Relaxed structures from a DFT study of Ti at the (10-13)[1-210] symmetric tilt grain boundary in hcp Ru

They can include metastable forms and reference structures, such as a clean host or a free molecule. Learned potentials proposed many of the starting structures, and made any amorphous part.

A bicrystal and its third vector (Ru131Ti), relaxed in r2SCAN:
132
Lattice="8.1123 0 0 4.0562 8.2173 0 0 0 26.9749" pbc="T T T"
Ru 2.029 3.549 0
Ru 4.731 3.549 0
Ru 7.436 3.549 0
Ru 4.732 7.321 0
Ru 7.436 7.318 0
Ru 10.14 7.321 0
Ru 2.027 1.07 1.256
Ru 4.733 1.07 1.256
Ru 7.436 1.07 1.258
Ru 3.38 5.486 1.335
Ru 6.084 5.484 1.333
Ru 8.789 5.484 1.333
Ru 3.38 3.08 2.324
Ru 6.083 3.081 2.326
Ru 8.789 3.081 2.326
Ru 4.732 7.54 2.62
Ru 7.436 7.541 2.619
Ru 10.14 7.54 2.62
Ru 4.733 5.098 3.577
Ru 7.436 5.099 3.576
Ru 10.139 5.098 3.577
Ru 2.028 1.345 3.842
Ru 4.732 1.345 3.842
Ru 7.436 1.345 3.843
Ru 6.085 7.102 4.821
Ru 8.788 7.102 4.821
Ru 11.492 7.103 4.818
Ru 3.38 3.338 5.003
Ru 6.084 3.336 5.004
Ru 8.789 3.336 5.004
Ru 0.677 0.894 6.034
Ru 3.38 0.887 6.041
Ru 6.083 0.894 6.034
Ru 4.73 5.33 6.226
Ru 7.436 5.328 6.235
Ru 10.142 5.33 6.226
Ru 2.027 2.888 7.249
Ru 4.733 2.888 7.249
Ru 7.436 2.888 7.252
Ru 6.084 7.327 7.45
Ru 8.788 7.327 7.45
Ru 11.492 7.327 7.442
Ru 3.38 4.885 8.475
Ru 6.085 4.881 8.468
Ru 8.787 4.881 8.468
Ru 0.674 1.114 8.663
Ru 3.38 1.11 8.663
Ru 6.086 1.114 8.663
Ru 4.731 6.878 9.636
Ru 10.142 6.878 9.636
Ru 7.436 6.87 9.651
Ru 2.029 3.124 9.899
Ru 4.731 3.124 9.899
Ru 7.436 3.112 9.918
Ru 2.019 0.687 10.856
Ru 4.741 0.687 10.856
Ru 7.436 0.666 10.875
Ru 6.078 5.138 11.139
Ru 8.794 5.138 11.139
Ru 3.38 5.125 11.165
Ru 3.38 2.725 12.146
Ru 6.091 2.712 12.14
Ru 8.781 2.712 12.14
Ru 4.747 7.134 12.233
Ru 10.125 7.134 12.233
Ru 7.436 7.172 12.218
Ru 2.032 0.89 13.488
Ru 4.728 0.889 13.488
Ru 7.436 0.909 13.488
Ru 4.694 4.652 13.488
Ru 10.178 4.652 13.488
Ti 7.436 4.775 13.488
Ru 4.748 7.134 14.742
Ru 10.125 7.134 14.742
Ru 3.38 2.725 14.829
Ru 6.091 2.712 14.836
Ru 8.781 2.712 14.836
Ru 7.436 7.172 14.757
Ru 3.38 5.125 15.81
Ru 6.078 5.138 15.837
Ru 8.794 5.138 15.837
Ru 2.019 0.687 16.119
Ru 4.741 0.687 16.119
Ru 7.436 0.666 16.101
Ru 2.029 3.124 17.076
Ru 4.731 3.124 17.076
Ru 7.436 3.112 17.058
Ru 4.731 6.878 17.339
Ru 7.436 6.87 17.325
Ru 10.142 6.878 17.34
Ru 0.674 1.114 18.313
Ru 3.38 1.11 18.313
Ru 6.086 1.114 18.313
Ru 3.38 4.885 18.5
Ru 6.085 4.881 18.507
Ru 8.787 4.881 18.507
Ru 6.084 7.327 19.526
Ru 8.788 7.327 19.526
Ru 11.492 7.327 19.533
Ru 2.027 2.888 19.726
Ru 4.733 2.888 19.726
Ru 7.436 2.888 19.723
Ru 4.73 5.33 20.75
Ru 7.436 5.328 20.741
Ru 10.142 5.33 20.75
Ru 0.677 0.894 20.942
Ru 3.38 0.887 20.935
Ru 6.083 0.894 20.942
Ru 3.38 3.338 21.973
Ru 6.084 3.336 21.972
Ru 8.789 3.336 21.972
Ru 6.085 7.102 22.154
Ru 8.788 7.102 22.154
Ru 11.492 7.103 22.158
Ru 2.028 1.345 23.134
Ru 4.732 1.345 23.134
Ru 7.436 1.345 23.132
Ru 4.733 5.098 23.398
Ru 7.436 5.099 23.399
Ru 10.139 5.098 23.398
Ru 4.732 7.54 24.356
Ru 7.436 7.541 24.356
Ru 10.14 7.54 24.356
Ru 6.083 3.081 24.65
Ru 8.789 3.081 24.65
Ru 3.38 3.08 24.652
Ru 3.38 5.486 25.641
Ru 6.084 5.484 25.642
Ru 8.789 5.484 25.642
Ru 2.027 1.07 25.72
Ru 4.733 1.07 25.72
Ru 7.436 1.07 25.717

A bicrystal and its third vector (Ru87Ti), relaxed in r2SCAN:
88
Lattice="5.4082 0 0 1.352 8.2173 0 -0.0001 0.0002 26.9845" pbc="T T T"
Ru 2.026 3.547 0.001
Ru 4.734 3.55 0.001
Ru 2.029 7.32 0.001
Ru 4.734 7.321 0.002
Ru 2.028 1.072 1.256
Ru 4.733 1.072 1.256
Ru 3.381 5.485 1.332
Ru 6.085 5.486 1.335
Ru 0.677 3.083 2.327
Ru 3.381 3.081 2.33
Ru 2.029 7.541 2.62
Ru 4.733 7.54 2.62
Ru 2.03 5.099 3.578
Ru 4.733 5.099 3.577
Ru 2.029 1.346 3.843
Ru 4.733 1.344 3.842
Ru 3.382 7.104 4.819
Ru 6.084 7.102 4.818
Ru 0.677 3.337 5.006
Ru 3.381 3.337 5.002
Ru 0.676 0.896 6.035
Ru 3.382 0.889 6.044
Ru 2.029 5.331 6.223
Ru 4.732 5.329 6.233
Ru 2.027 2.889 7.248
Ru 4.735 2.89 7.254
Ru 3.383 7.331 7.446
Ru 6.082 7.328 7.447
Ru 3.383 4.886 8.466
Ru 6.083 4.882 8.465
Ru 0.676 1.112 8.666
Ru 3.379 1.114 8.668
Ru 2.032 6.891 9.632
Ru 4.73 6.868 9.654
Ru 2.027 3.125 9.894
Ru 4.732 3.12 9.92
Ru 2.019 0.689 10.869
Ru 4.741 0.68 10.864
Ru 3.368 5.14 11.137
Ru 6.094 5.139 11.132
Ru 0.675 2.714 12.141
Ru 3.38 2.707 12.14
Ru 2.027 7.124 12.239
Ru 4.732 7.165 12.229
Ru 2.029 0.895 13.494
Ru 4.727 0.908 13.494
Ru 2.029 4.673 13.494
Ti 4.732 4.752 13.494
Ru 2.027 7.123 14.748
Ru 0.675 2.714 14.846
Ru 3.38 2.707 14.847
Ru 4.732 7.165 14.759
Ru 3.368 5.14 15.85
Ru 6.094 5.139 15.855
Ru 2.019 0.689 16.119
Ru 4.741 0.68 16.124
Ru 2.027 3.125 17.093
Ru 4.732 3.12 17.068
Ru 4.73 6.868 17.334
Ru 2.031 6.891 17.355
Ru 0.676 1.112 18.321
Ru 3.379 1.114 18.319
Ru 3.383 4.886 18.521
Ru 6.083 4.882 18.523
Ru 3.383 7.331 19.541
Ru 6.081 7.328 19.541
Ru 2.027 2.889 19.739
Ru 4.734 2.89 19.734
Ru 2.029 5.331 20.765
Ru 4.732 5.329 20.754
Ru 3.382 0.889 20.943
Ru 0.676 0.896 20.953
Ru 0.677 3.337 21.982
Ru 3.381 3.337 21.986
Ru 3.382 7.104 22.168
Ru 6.084 7.102 22.17
Ru 2.029 1.347 23.145
Ru 4.732 1.344 23.145
Ru 2.03 5.099 23.409
Ru 4.732 5.099 23.41
Ru 2.028 7.541 24.368
Ru 4.732 7.54 24.367
Ru 0.677 3.083 24.661
Ru 3.381 3.081 24.658
Ru 2.028 1.072 25.731
Ru 4.733 1.073 25.731
Ru 3.381 5.486 25.655
Ru 6.085 5.486 25.652

A bicrystal and its third vector (Ru43Ti), relaxed in r2SCAN:
44
Lattice="2.7041 0 -0.0001 -1.3521 8.2173 0.0004 -0.0007 0.0013 27.0034" pbc="T T T"
Ru 2.028 3.551 -0.001
Ru -0.675 7.324 0
Ru 2.028 1.076 1.255
Ru 0.677 5.491 1.333
Ru 0.676 3.085 2.327
Ru -0.676 7.544 2.619
Ru -0.676 5.102 3.576
Ru 2.028 1.351 3.842
Ru 0.676 7.107 4.816
Ru 0.676 3.339 5.003
Ru 0.676 0.893 6.043
Ru -0.676 5.332 6.224
Ru 2.028 2.892 7.252
Ru 0.676 7.334 7.446
Ru 0.676 4.892 8.447
Ru 0.676 1.113 8.671
Ru -0.676 6.885 9.644
Ru 2.028 3.127 9.914
Ru 2.028 0.684 10.869
Ru 0.676 5.143 11.122
Ru 0.675 2.695 12.137
Ru -0.675 7.139 12.244
Ru 2.027 0.907 13.503
Ti -0.671 4.709 13.501
Ru -0.679 7.141 14.76
Ru 0.675 2.696 14.866
Ru 0.675 5.144 15.881
Ru 2.026 0.685 16.135
Ru 2.027 3.129 17.09
Ru -0.677 6.886 17.359
Ru 0.675 1.115 18.333
Ru 0.675 4.893 18.557
Ru 0.675 7.335 19.557
Ru 2.027 2.893 19.751
Ru -0.677 5.333 20.78
Ru 0.675 0.895 20.961
Ru 0.675 3.34 22.001
Ru 0.675 7.108 22.187
Ru 2.027 1.352 23.162
Ru -0.677 5.103 23.428
Ru -0.677 7.546 24.385
Ru 0.675 3.088 24.678
Ru 2.028 1.078 25.749
Ru 0.675 5.493 25.672
